Relaxed point defects in Li6CdGe3Te2Se4S4 (C2)

Each is one defect in a periodic cell, named by the atoms that it adds and removes. Nearby atoms may have rearranged, and its site needn't be the most stable one. Unless it was free, the lattice is the bulk crystal's, which may come from another functional.

Cd in place of one Ge atom (Cd4Ge8Li18S12Se12Te6, charge -1, atomic moments summing to 0.6 μB), loosely relaxed in r2SCAN:
60
Lattice="6.3142 -8.8282 0.0111 6.3142 8.8282 0.0111 -0.0224 0 12.8191" pbc="T T T"
Cd 6.316 -3.19 0.015
Ge 6.314 2.645 0.011
Ge 6.316 8.634 0.012
Se 4.281 -4.676 0.671
Se 10.747 -1.395 0.66
Se 4.468 1.422 0.677
Li 2.899 -2.654 1.302
Li 2.831 3.22 1.444
Li 9.051 0.342 1.451
Te 6.994 4.33 1.948
Te 6.939 -7.375 1.991
Te 7.001 -1.44 2.135
Li 4.863 6.075 2.711
Li 4.788 -5.727 2.8
Li 4.903 0.179 2.819
S 3.086 -1.338 3.32
S 9.445 -4.253 3.433
S 9.394 1.564 3.487
Ge 1.311 -0.182 3.905
Ge 7.659 -3.069 3.985
Ge 7.623 2.757 3.975
S 5.867 -4.342 4.465
S 5.794 1.617 4.532
S 5.822 7.438 4.456
Li 3.899 -2.98 4.898
Li 3.834 2.966 5.046
Li 10.157 -0.073 5.082
Se 1.99 1.277 5.651
Se 8.321 4.28 5.652
Se 8.335 -1.689 5.81
Cd 6.302 -5.94 6.42
Cd 6.301 -0.09 6.42
Cd 6.302 5.841 6.421
Se 4.269 -1.689 7.032
Se 10.615 1.276 7.188
Se 4.283 4.279 7.186
Li 2.446 -0.072 7.758
Li 8.77 2.966 7.792
Li 8.707 -2.98 7.943
S 6.81 1.618 8.307
S 6.739 -4.341 8.375
S 6.783 7.438 8.386
Ge 4.946 -3.07 8.857
Ge 11.294 -0.18 8.935
Ge 4.981 2.757 8.863
S 3.159 -4.253 9.407
S 3.21 1.565 9.354
S 9.518 -1.335 9.52
Li 7.817 -5.725 10.041
Li 7.702 0.181 10.019
Li 7.743 6.075 10.129
Te 5.61 -1.442 10.708
Te 5.667 -7.376 10.852
Te 5.61 4.33 10.892
Li 3.558 0.34 11.387
Li 9.771 3.22 11.394
Li 9.708 -2.648 11.534
Se 8.331 -4.671 12.166
Se 1.863 -1.395 12.178
Se 8.137 1.422 12.161

Ge in place of one S atom (Cd3Ge10Li18S11Se12Te6, charge -2), loosely relaxed in r2SCAN:
60
Lattice="6.3142 -8.8282 0.0111 6.3142 8.8282 0.0111 -0.0224 0 12.8191" pbc="T T T"
Ge 0.243 -0.075 0.203
Se 4.355 -4.269 0.389
Se 10.872 -1.419 0.612
Se 4.431 1.544 0.651
Li 2.796 -2.466 1.285
Li 9.057 0.137 1.304
Li 2.762 3.311 1.543
Te 6.961 -1.577 1.971
Te 6.992 4.38 1.961
Li 4.145 -5.676 2.368
Te 6.685 -6.695 2.64
Li 4.877 0.167 2.701
Li 4.931 6.241 2.697
S 2.956 -1.133 3.301
S 9.189 1.458 3.366
S 3.344 4.646 3.438
Ge 7.486 2.712 3.926
Ge 7.687 -3.306 3.991
Ge 1.269 0.084 4.111
Ge 5.748 -4.772 4.297
S 5.681 1.548 4.499
S 5.839 7.537 4.503
Li 3.63 -2.935 4.808
Li 10.158 -0.026 5.025
Li 3.755 2.925 5.067
Se 8.216 4.203 5.628
Se 8.326 -1.657 5.664
Se 2.131 1.186 6.009
Cd 6.318 -0.108 6.385
Cd 6.236 5.838 6.385
Cd 6.333 -6.013 6.473
Se 4.332 -1.753 7.072
Se 10.614 1.188 7.186
Se 4.282 4.208 7.201
Li 8.792 2.872 7.734
Li 8.744 -2.934 7.826
Li 2.485 -0.211 8.037
S 6.811 1.543 8.329
S 6.865 -4.361 8.412
S 6.764 7.329 8.386
Ge 5.042 -3.179 8.842
Ge 5.009 2.735 8.912
Ge 11.301 -0.231 8.955
S 3.24 -4.333 9.335
S 9.519 -1.412 9.51
S 3.272 1.549 9.529
Li 7.774 -5.774 10.146
Li 7.84 0.195 10.064
Li 7.824 5.984 10.076
Te 5.707 -7.467 10.829
Te 5.753 -1.532 10.781
Te 5.69 4.372 10.85
Li 9.95 3.154 11.277
Li 9.87 -2.637 11.539
Li 3.619 0.194 11.493
Se 1.917 -1.512 12.047
Se 8.198 -4.433 12.248
Se 8.189 1.53 12.181
Ge 6.333 -3.166 12.8
Ge 6.299 2.733 12.818

Ge in place of one S atom (Cd3Ge10Li18S11Se12Te6, charge -1, atomic moments summing to 0.6 μB), relaxed in r2SCAN:
60
Lattice="6.3142 -8.8282 0.0111 6.3142 8.8282 0.0111 -0.0224 0 12.8191" pbc="T T T"
Ge 0.029 -0.04 0.079
Se 4.326 -4.232 0.369
Se 10.795 -1.356 0.676
Se 4.442 1.532 0.656
Li 2.769 -2.495 1.352
Li 8.966 0.206 1.358
Li 2.792 3.293 1.511
Te 6.947 -1.58 1.974
Te 7.012 4.364 1.966
Li 4.139 -5.661 2.331
Te 6.77 -6.886 2.501
Li 4.883 0.17 2.715
Li 4.987 6.213 2.732
S 3.005 -1.187 3.333
S 9.229 1.465 3.395
S 3.361 4.627 3.391
Ge 7.699 -3.343 3.937
Ge 7.514 2.708 3.951
Ge 1.312 0.008 4.121
Ge 5.777 -4.873 4.18
S 5.709 1.547 4.502
S 5.862 7.513 4.544
Li 3.646 -2.97 4.819
Li 3.791 2.936 5.047
Li 10.154 -0.059 5.051
Se 8.31 -1.719 5.645
Se 8.248 4.192 5.652
Se 2.151 1.193 5.969
Cd 6.342 -6.023 6.415
Cd 6.329 -0.128 6.373
Cd 6.277 5.824 6.434
Se 4.341 -1.773 7.053
Se 10.624 1.196 7.207
Se 4.292 4.224 7.197
Li 8.723 -2.951 7.84
Li 8.789 2.881 7.777
Li 2.512 -0.204 7.991
S 6.814 1.535 8.32
S 6.828 -4.393 8.392
S 6.789 7.352 8.436
Ge 5.025 -3.182 8.839
Ge 11.297 -0.246 8.943
Ge 5.021 2.737 8.889
S 3.191 -4.279 9.359
S 9.531 -1.415 9.532
S 3.274 1.559 9.498
Li 7.827 -5.732 10.134
Li 7.835 0.196 10.059
Li 7.82 6.066 10.188
Te 5.667 -7.381 10.794
Te 5.733 -1.51 10.767
Te 5.698 4.362 10.865
Li 9.864 3.198 11.289
Li 9.883 -2.657 11.541
Li 3.639 0.27 11.474
Se 1.858 -1.328 12.206
Se 8.188 1.515 12.183
Se 8.186 -4.418 12.252
Ge 6.317 -3.142 12.784
Ge 6.306 2.719 12.829

Ge in place of one Se atom (Cd3Ge10Li18S12Se11Te6, charge -2), loosely relaxed in r2SCAN:
60
Lattice="6.3142 -8.8282 0.0111 6.3142 8.8282 0.0111 -0.0224 0 12.8191" pbc="T T T"
Ge 6.192 2.664 0.031
Ge 6.216 -8.683 0.115
Ge 4.833 -5.101 0.55
Se 10.778 -1.307 0.636
Se 4.315 1.478 0.696
Li 2.718 -2.67 1.281
Li 2.672 3.295 1.331
Li 8.94 0.194 1.384
Te 6.907 -1.641 1.912
Te 6.89 4.321 1.963
Te 6.699 -7.033 2.117
Li 4.825 0.06 2.73
Li 4.794 6.106 2.683
Li 4.551 -5.682 3.116
S 3.142 -1.519 3.324
S 9.401 -4.296 3.373
S 9.264 1.46 3.357
Ge 1.339 -0.224 3.744
Ge 7.63 -3.118 3.938
Ge 7.545 2.679 3.935
S 5.851 7.348 4.406
S 5.735 1.501 4.475
S 5.837 -4.295 4.568
Li 10.277 -0.07 5.019
Li 3.783 2.887 5.009
Li 3.86 -2.959 5.068
Se 2.056 1.164 5.632
Se 8.305 4.143 5.622
Se 8.356 -1.676 5.671
Cd 6.375 -6.068 6.406
Cd 6.36 -0.095 6.423
Cd 6.343 5.811 6.38
Se 10.665 1.277 7.089
Se 4.309 4.196 7.144
Se 4.363 -1.663 7.191
Li 2.415 -0.097 7.796
Li 8.844 2.86 7.776
Li 8.79 -2.962 7.877
S 6.854 7.31 8.296
S 6.836 -4.376 8.369
S 6.82 1.546 8.359
Ge 5.042 -3.166 8.902
Ge 5.004 2.743 8.869
Ge 11.483 -0.049 9.056
S 9.546 -1.256 9.332
S 3.171 -4.245 9.371
S 3.236 1.569 9.457
Li 7.749 0.089 10.068
Li 7.865 6.249 10.107
Li 7.823 -5.675 10.191
Te 5.77 4.343 10.843
Te 5.682 -1.645 10.923
Te 5.415 -6.757 11.291
Li 10.048 -2.367 11.312
Li 3.596 0.286 11.439
Li 9.282 3.375 11.401
Se 8.602 -4.214 12.069
Se 1.732 -1.174 12.245
Se 8.015 1.405 12.227
Ge 6.504 -3.49 12.773

Ge in place of one Se atom (Cd3Ge10Li18S12Se11Te6, charge -1, atomic moments summing to 0.5 μB), loosely relaxed in r2SCAN:
60
Lattice="6.3142 -8.8282 0.0111 6.3142 8.8282 0.0111 -0.0224 0 12.8191" pbc="T T T"
Ge 12.547 0.026 0.163
Ge 4.74 -4.956 0.532
Se 10.741 -1.337 0.65
Se 4.349 1.496 0.672
Li 2.589 -2.552 1.33
Li 2.739 3.299 1.337
Li 8.926 0.203 1.383
Te 6.855 -1.612 1.921
Te 6.907 4.325 1.933
Te 6.971 -7.315 2.181
Li 4.817 0.141 2.733
Li 4.806 6.087 2.687
Li 4.734 -5.847 3.029
S 9.293 1.466 3.346
S 9.39 -4.295 3.377
S 3.087 -1.402 3.367
Ge 7.606 -3.128 3.926
Ge 7.579 2.701 3.916
Ge 1.333 -0.232 4.024
S 5.827 7.384 4.445
S 5.82 -4.336 4.512
S 5.771 1.523 4.464
Li 3.867 -2.975 5.024
Li 10.202 -0.055 5.026
Li 3.823 2.9 4.99
Se 8.299 4.185 5.597
Se 8.337 -1.696 5.665
Se 2.044 1.234 5.744
Cd 6.365 -0.087 6.416
Cd 6.316 5.769 6.42
Cd 6.258 -6.022 6.454
Se 4.359 -1.671 7.149
Se 10.607 1.25 7.093
Se 4.281 4.177 7.134
Li 8.822 2.884 7.738
Li 8.781 -2.965 7.867
Li 2.442 -0.112 7.857
S 6.827 1.557 8.345
S 6.85 7.335 8.264
S 6.827 -4.372 8.382
Ge 5.037 -3.146 8.88
Ge 5.008 2.74 8.86
Ge 11.475 -0.041 9.078
S 3.183 -4.247 9.348
S 9.558 -1.287 9.332
S 3.237 1.582 9.46
Li 7.776 0.083 10.031
Li 7.824 6.195 10.043
Li 7.855 -5.658 10.204
Te 5.754 4.354 10.827
Te 5.665 -1.586 10.889
Li 9.337 3.22 11.249
Li 10.036 -2.4 11.307
Te 5.524 -6.756 11.442
Li 3.578 0.308 11.44
Se 8.547 -4.192 12.121
Se 1.727 -1.214 12.159
Se 8.023 1.377 12.199
Ge 6.465 -3.36 12.731
Ge 6.201 2.669 12.806

Ge in place of one Te atom (Cd3Ge10Li18S12Se12Te5, charge -2), loosely relaxed in r2SCAN:
60
Lattice="6.3142 -8.8282 0.0111 6.3142 8.8282 0.0111 -0.0224 0 12.8191" pbc="T T T"
Ge 6.203 2.264 0.027
Ge 6.444 8.555 0.159
Se 4.489 -4.353 0.627
Se 10.791 -1.461 0.677
Se 3.179 1.415 1.122
Li 9.153 0.316 1.337
Li 2.721 -2.695 1.422
Li 2.67 3.734 1.385
Ge 7.182 -7.463 1.887
Te 6.907 4.252 1.904
Te 6.9 -1.414 1.97
Li 5.127 -5.749 2.632
Li 4.587 0.137 2.739
Li 4.933 6.083 2.746
S 9.509 1.636 3.342
S 9.403 -4.131 3.474
S 3.069 -1.526 3.488
Ge 1.311 -0.193 3.784
Ge 7.667 2.758 3.864
Ge 7.596 -3.004 3.986
S 5.855 1.511 4.373
S 5.851 -4.307 4.471
S 5.808 7.447 4.486
Li 3.868 2.874 4.92
Li 10.2 0.004 4.996
Li 3.838 -3.072 5.08
Se 2.059 1.241 5.632
Se 8.276 -1.557 5.728
Se 8.286 4.143 5.7
Cd 6.433 -5.965 6.394
Cd 6.24 0.018 6.415
Cd 6.281 5.792 6.362
Se 4.292 4.157 7.141
Se 4.286 -1.655 7.151
Se 10.688 1.311 7.159
Li 8.798 -2.97 7.809
Li 2.431 0.001 7.821
Li 8.77 2.873 7.854
S 6.82 7.404 8.32
S 6.808 -4.287 8.368
S 6.779 1.541 8.394
Ge 4.992 -3.086 8.898
Ge 11.373 -0.17 8.895
Ge 4.972 2.761 8.957
S 3.246 -4.297 9.444
S 9.579 -1.34 9.403
S 3.208 1.56 9.512
Li 7.689 5.959 10.05
Li 7.769 -5.707 10.107
Li 7.846 0.173 10.118
Te 5.769 -7.487 10.882
Te 5.603 -1.406 10.857
Te 5.66 4.265 10.926
Li 9.985 -2.566 11.419
Li 9.985 3.22 11.427
Li 3.289 0.317 11.654
Se 8.166 -4.197 12.09
Se 1.805 -1.667 12.138
Se 8.346 1.501 12.129
Ge 6.277 -3.063 12.797

Ge in place of one Te atom (Cd3Ge10Li18S12Se12Te5, charge -1, atomic moments summing to 0.6 μB), relaxed in r2SCAN:
60
Lattice="6.3142 -8.8282 0.0111 6.3142 8.8282 0.0111 -0.0224 0 12.8191" pbc="T T T"
Ge 0.174 -0.206 0.103
Ge 6.078 2.56 0.087
Se 4.489 -4.428 0.626
Se 10.833 -1.372 0.699
Se 3.63 1.444 0.946
Li 2.812 -2.648 1.355
Li 9.108 0.302 1.404
Li 2.752 3.697 1.388
Ge 1.102 1.415 1.787
Te 6.938 -1.505 1.97
Te 6.898 4.32 1.962
Li 5.09 -5.721 2.676
Li 4.72 0.085 2.761
Li 4.894 6.149 2.765
S 3.122 -1.526 3.442
S 9.503 1.643 3.355
S 9.446 -4.17 3.485
Ge 1.394 -0.158 3.751
Ge 7.671 2.751 3.915
Ge 7.62 -3.065 3.996
S 5.866 1.511 4.406
S 5.858 7.518 4.435
S 5.871 -4.353 4.493
Li 10.206 -0.003 4.997
Li 3.894 2.888 4.971
Li 3.871 -3.069 5.069
Se 2.094 1.232 5.629
Se 8.286 -1.586 5.717
Se 8.276 4.191 5.698
Cd 6.27 5.854 6.334
Cd 6.433 -6.02 6.409
Cd 6.238 -0.04 6.434
Se 4.283 4.209 7.149
Se 4.267 -1.694 7.177
Se 10.655 1.303 7.153
Li 8.749 -2.965 7.836
Li 2.408 -0.024 7.812
Li 8.741 2.874 7.824
S 6.774 7.415 8.338
S 6.787 -4.333 8.367
S 6.751 1.554 8.385
Ge 4.963 -3.16 8.905
Ge 11.317 -0.165 8.9
Ge 4.934 2.757 8.916
S 9.519 -1.32 9.432
S 3.2 -4.35 9.459
S 3.175 1.566 9.485
Li 7.71 5.98 10.022
Li 7.723 -5.731 10.11
Li 7.755 0.172 10.099
Te 5.67 -7.448 10.889
Te 5.613 -1.498 10.853
Te 5.589 4.315 10.911
Li 9.914 -2.491 11.475
Li 3.382 0.237 11.53
Li 9.782 3.163 11.485
Se 8.198 -4.253 12.099
Se 1.82 -1.637 12.104
Se 8.032 1.408 12.248
Ge 6.29 -3.142 12.799

Ge in place of one Li atom (Cd3Ge10Li17S12Se12Te6, charge +3), loosely relaxed in r2SCAN:
60
Lattice="6.3142 -8.8282 0.0111 6.3142 8.8282 0.0111 -0.0224 0 12.8191" pbc="T T T"
Ge 6.261 2.977 0.017
Ge 6.165 -3.155 0.075
Se 4.33 -4.406 0.634
Se 10.793 -1.319 0.682
Se 4.265 1.697 0.736
Li 2.7 -2.61 1.4
Li 9.08 0.406 1.388
Ge 2.473 3.121 1.377
Te 6.834 -7.374 1.987
Te 6.945 -1.537 1.958
Te 6.928 4.423 2.068
Li 4.856 6.129 2.717
Li 4.673 -5.576 2.787
Li 4.864 0.201 2.797
S 9.311 -4.43 3.19
S 3.132 -1.313 3.356
S 9.416 1.585 3.388
Ge 7.481 -3.154 3.918
Ge 7.654 2.731 3.996
Ge 1.399 -0.21 4.059
S 5.782 -4.395 4.51
S 5.892 1.48 4.504
S 5.864 7.478 4.463
Li 3.871 -2.934 5.027
Li 10.21 -0.017 4.992
Li 3.98 2.847 5.018
Se 8.43 -1.816 5.581
Se 2.055 1.321 5.693
Se 8.341 4.25 5.664
Cd 6.41 -0.166 6.444
Cd 6.327 5.804 6.44
Cd 6.297 -6.019 6.504
Se 10.575 1.248 7.147
Se 4.303 4.214 7.13
Se 4.371 -1.7 7.195
Li 8.752 -3.012 7.848
Li 2.489 -0.055 7.832
Li 8.761 2.94 7.81
S 6.84 1.55 8.337
S 6.809 7.444 8.35
S 6.829 -4.392 8.411
Ge 11.287 -0.23 8.845
Ge 5.021 2.725 8.828
Ge 5 -3.215 8.899
S 3.21 -4.327 9.472
S 9.512 -1.367 9.457
S 3.281 1.554 9.455
Li 7.803 -5.844 10.061
Li 7.835 0.24 10.059
Li 7.833 6.102 10.069
Te 5.609 -7.386 10.795
Te 5.632 4.44 10.79
Te 5.784 -1.607 10.851
Li 3.637 0.264 11.398
Li 9.913 -2.537 11.487
Li 9.704 3.148 11.459
Se 1.922 -1.396 12.173
Se 8.143 -4.434 12.302
Se 7.869 1.443 12.292
Ge 6.323 8.603 12.658

Ge in place of one Li atom (Cd3Ge10Li17S12Se12Te6, charge +1), loosely relaxed in r2SCAN:
60
Lattice="6.3142 -8.8282 0.0111 6.3142 8.8282 0.0111 -0.0224 0 12.8191" pbc="T T T"
Ge 6.203 -3.125 0.096
Se 4.665 1.069 0.416
Se 4.357 -4.381 0.668
Se 10.805 -1.366 0.696
Li 2.608 -2.698 1.416
Li 9.076 0.334 1.386
Ge 2.97 3.124 1.383
Te 6.797 4.266 1.949
Te 6.966 -7.343 1.96
Te 6.942 -1.505 2.033
Li 4.774 -5.644 2.781
Li 4.841 0.141 2.773
Li 4.814 6.117 2.763
S 3.072 -1.354 3.345
S 9.375 1.598 3.383
S 9.33 -4.224 3.472
Ge 7.584 2.736 3.946
Ge 7.528 -3.07 4.044
Ge 1.347 -0.166 3.959
S 5.77 -4.331 4.527
S 5.78 1.537 4.48
S 5.828 7.496 4.454
Li 3.83 -2.942 5.022
Li 10.159 -0.001 5.018
Li 3.883 2.949 5.05
Se 8.287 4.225 5.647
Se 8.294 -1.613 5.733
Se 2.015 1.31 5.666
Cd 6.315 5.844 6.406
Cd 6.287 -5.986 6.454
Cd 6.264 -0.051 6.456
Se 4.286 -1.664 7.177
Se 10.59 1.26 7.186
Se 4.299 4.277 7.158
Li 2.417 -0.028 7.797
Li 8.73 2.924 7.816
Li 8.732 -2.951 7.856
S 6.804 -4.358 8.37
S 6.777 1.567 8.382
S 6.801 7.43 8.371
Ge 4.993 -3.163 8.875
Ge 11.306 -0.209 8.9
Ge 4.969 2.771 8.86
S 3.201 -4.298 9.43
S 3.169 1.63 9.379
S 9.544 -1.372 9.499
Li 7.789 -5.69 10.112
Li 7.811 0.188 10.094
Li 7.751 6.036 10.104
Te 5.694 -7.397 10.828
Te 5.7 -1.572 10.834
Te 5.622 4.315 10.894
Li 3.51 0.184 11.207
Li 9.906 3.294 11.417
Li 9.877 -2.601 11.526
Se 1.881 -1.452 12.187
Se 8.311 1.523 12.151
Se 8.115 -4.365 12.293
Ge 6.358 2.586 12.753
Ge 6.335 8.618 12.758

Ge in place of one Cd atom (Cd2Ge10Li18S12Se12Te6, charge +2), loosely relaxed in r2SCAN:
60
Lattice="6.3142 -8.8282 0.0111 6.3142 8.8282 0.0111 -0.0224 0 12.8191" pbc="T T T"
Ge 6.312 -3.265 0.013
Ge 6.312 2.68 0.011
Ge 6.312 8.561 0.01
Se 10.726 -1.459 0.591
Se 4.441 1.446 0.603
Se 4.39 -4.378 0.684
Li 2.796 3.215 1.328
Li 9.024 0.238 1.438
Li 2.773 -2.553 1.523
Te 6.886 -7.365 1.952
Te 6.923 4.341 1.981
Te 6.836 -1.637 2.065
Li 4.781 0.247 2.741
Li 4.813 6.071 2.7
Li 4.736 -5.786 2.752
S 9.407 -4.35 3.384
S 9.321 1.547 3.413
S 3.021 -1.172 3.585
Ge 1.141 -0.11 3.935
Ge 7.554 2.734 3.943
Ge 7.68 -3.186 3.998
S 5.765 1.52 4.498
S 5.726 7.465 4.5
S 5.829 -4.539 4.663
Li 3.785 -3.015 4.996
Li 10.097 -0.019 5.017
Li 3.906 2.97 5.057
Se 8.271 4.224 5.647
Se 8.299 -1.729 5.738
Se 1.801 1.492 5.759
Ge 6.303 -5.91 6.426
Cd 6.296 -0.088 6.423
Cd 6.299 5.819 6.424
Se 4.298 -1.73 7.106
Se 10.804 1.488 7.088
Se 4.328 4.223 7.198
Li 8.819 -3.009 7.847
Li 2.503 -0.02 7.828
Li 8.695 2.967 7.785
S 6.773 -4.533 8.186
S 6.833 1.523 8.346
S 6.876 7.464 8.346
Ge 4.917 -3.186 8.846
Ge 11.465 -0.106 8.915
Ge 5.044 2.735 8.904
S 9.582 -1.162 9.257
S 3.277 1.547 9.432
S 3.192 -4.354 9.461
Li 7.866 -5.783 10.089
Li 7.816 0.248 10.101
Li 7.791 6.071 10.144
Te 5.762 -1.638 10.781
Te 5.718 -7.363 10.892
Te 5.679 4.345 10.862
Li 9.83 -2.546 11.317
Li 3.576 0.24 11.407
Li 9.807 3.209 11.514
Se 8.213 -4.372 12.156
Se 8.16 1.444 12.241
Se 1.878 -1.457 12.253

Ge in place of one Cd atom (Cd2Ge10Li18S12Se12Te6, charge +1, atomic moments summing to 0.7 μB), relaxed in r2SCAN:
60
Lattice="6.3142 -8.8282 0.0111 6.3142 8.8282 0.0111 -0.0224 0 12.8191" pbc="T T T"
Ge 6.317 2.694 0.011
Ge 6.323 8.572 0.022
Se 10.743 -1.449 0.633
Se 4.436 1.481 0.616
Se 4.412 -4.363 0.663
Li 9.062 0.28 1.413
Li 2.772 3.234 1.356
Li 2.76 -2.599 1.457
Te 6.915 -7.386 1.977
Te 6.908 -1.544 1.995
Te 6.934 4.346 1.983
Li 4.778 -5.735 2.739
Li 4.806 0.218 2.733
Li 4.837 6.074 2.721
S 9.413 -4.302 3.371
S 9.366 1.57 3.408
S 3.059 -1.269 3.469
Ge 7.667 -3.122 3.943
Ge 1.23 -0.156 3.946
Ge 7.588 2.737 3.949
S 5.849 -4.381 4.516
S 5.785 1.535 4.484
S 5.778 7.444 4.495
Li 3.824 -2.99 4.997
Li 10.141 -0.022 5.025
Li 3.874 2.954 5.021
Se 8.311 -1.683 5.701
Se 1.886 1.387 5.715
Se 8.301 4.216 5.666
Ge 6.242 -5.912 6.391
Cd 6.296 -0.084 6.419
Cd 6.306 5.806 6.429
Se 4.285 -1.695 7.135
Se 10.671 1.319 7.186
Se 4.311 4.212 7.179
Li 8.776 -3.003 7.829
Li 2.449 -0.026 7.835
Li 8.717 2.937 7.818
S 6.765 -4.441 8.263
S 6.812 1.526 8.36
S 6.823 7.426 8.377
Ge 4.947 -3.164 8.862
Ge 11.352 -0.203 8.936
Ge 5.014 2.733 8.898
S 9.529 -1.323 9.413
S 3.24 1.564 9.444
S 3.202 -4.328 9.461
Li 7.815 -5.755 10.087
Li 7.802 0.208 10.105
Li 7.79 6.061 10.137
Te 5.706 -1.58 10.806
Te 5.684 -7.406 10.877
Te 5.677 4.346 10.861
Li 9.844 -2.631 11.423
Li 3.564 0.264 11.426
Li 9.839 3.228 11.49
Se 8.173 -4.393 12.174
Se 1.878 -1.45 12.226
Se 8.172 1.478 12.219
Ge 6.29 -3.206 12.825

Cd in place of one Li atom (Cd7Ge18Li35S24Se24Te12, charge +1), loosely relaxed in r2SCAN:
120
Lattice="12.6283 5.8855 0.0221 -6.2918 2.9427 -12.8301 -6.3142 14.7137 -0.0111" pbc="T T T"
Ge -6.34 8.66 -12.827
Ge 0.033 11.552 -12.817
Ge -6.29 14.482 -12.825
Ge 0.024 17.426 -12.815
Se -1.857 10.357 -12.194
Se -8.18 13.286 -12.213
Se 4.447 13.286 -12.199
Se -1.865 16.226 -12.205
Se -8.107 19.093 -12.222
Se -1.876 22.105 -12.204
Cd -3.657 6.079 -11.461
Li 2.767 9.139 -11.424
Li -3.52 12.099 -11.433
Li -9.864 15.001 -11.438
Li 2.758 15.027 -11.415
Li -3.531 17.958 -11.426
Te -5.674 10.267 -10.857
Te -5.659 16.129 -10.856
Te -5.838 4.322 -10.816
Te 0.633 7.319 -10.829
Te 0.633 13.2 -10.844
Te 0.64 19.082 -10.847
Li -1.449 9.062 -10.104
Li -7.803 11.983 -10.103
Li 4.752 12.018 -10.064
Li -1.477 14.918 -10.097
Li -7.74 17.816 -10.061
Li -1.462 20.79 -10.097
S -9.526 16.327 -9.466
S -3.192 7.506 -9.416
S 3.087 10.423 -9.429
S -3.204 13.372 -9.435
S 3.107 16.317 -9.429
S -3.205 19.261 -9.442
Ge 1.335 5.702 -8.867
Ge -5.029 8.668 -8.882
Ge 1.312 11.59 -8.875
Ge -4.986 14.525 -8.882
Ge 1.324 17.472 -8.878
Ge 7.643 8.631 -8.832
S -6.792 13.322 -8.364
S -0.479 16.268 -8.357
S -0.468 4.495 -8.346
S 5.836 7.436 -8.334
S -0.489 10.384 -8.346
S 5.828 13.315 -8.348
Li -2.398 5.854 -7.779
Li 3.881 8.816 -7.804
Li -2.43 11.764 -7.813
Li -8.744 14.697 -7.839
Li 3.87 14.703 -7.802
Li -2.427 17.639 -7.821
Se -4.29 4.242 -7.162
Se -4.298 10.114 -7.162
Se 2.018 13.055 -7.151
Se -4.286 15.998 -7.161
Se 2.026 18.946 -7.157
Se 2.022 7.176 -7.147
Cd 0.019 8.768 -6.401
Cd -6.316 11.711 -6.411
Cd 6.316 11.704 -6.372
Cd 0.01 14.647 -6.414
Cd -6.295 17.573 -6.416
Cd 0.016 20.517 -6.393
Se -1.996 7.181 -5.657
Se 4.309 10.117 -5.653
Se -1.999 13.062 -5.661
Se -8.316 15.995 -5.68
Se 4.315 16 -5.65
Se -2.006 18.941 -5.659
Li 2.453 5.874 -4.994
Li -3.862 8.815 -4.995
Li 8.771 8.81 -4.981
Li 2.451 11.762 -4.99
Li -3.862 14.693 -5.009
Li 2.45 17.64 -5.002
S 0.5 4.497 -4.465
S 0.504 10.383 -4.453
S -5.813 13.325 -4.467
S 0.498 16.267 -4.458
S 6.821 7.441 -4.449
S 6.822 13.327 -4.443
Ge -7.62 14.524 -3.957
Ge -1.303 5.701 -3.941
Ge 5.02 8.651 -3.927
Ge -1.304 11.587 -3.941
Ge 5.015 14.532 -3.923
Ge -1.305 17.467 -3.942
S -3.083 4.547 -3.388
S 3.233 7.497 -3.384
S -3.089 10.44 -3.385
S 3.232 13.378 -3.372
S -3.085 16.309 -3.382
S 3.225 19.259 -3.381
Li 1.478 3.109 -2.76
Li 7.815 6.093 -2.708
Li 1.507 9.037 -2.718
Li -4.821 11.973 -2.722
Li 7.811 11.972 -2.702
Li 1.496 14.912 -2.722
Te -0.63 1.438 -1.98
Te 5.688 4.374 -1.964
Te -0.628 7.328 -1.984
Te 5.7 10.258 -1.956
Te -0.604 13.188 -1.97
Te 5.703 16.141 -1.952
Li 3.615 6.259 -1.394
Li -2.771 9.15 -1.392
Li 9.861 9.135 -1.382
Li 3.56 12.077 -1.384
Li -2.742 14.981 -1.439
Li 3.57 17.955 -1.4
Se 1.866 4.544 -0.71
Se 8.204 7.399 -0.602
Se 1.886 10.338 -0.612
Se -4.423 13.298 -0.611
Se 8.202 13.286 -0.602
Se 1.886 16.23 -0.611
Ge 0.038 17.48 -0.005
Ge 6.288 20.354 -0.028
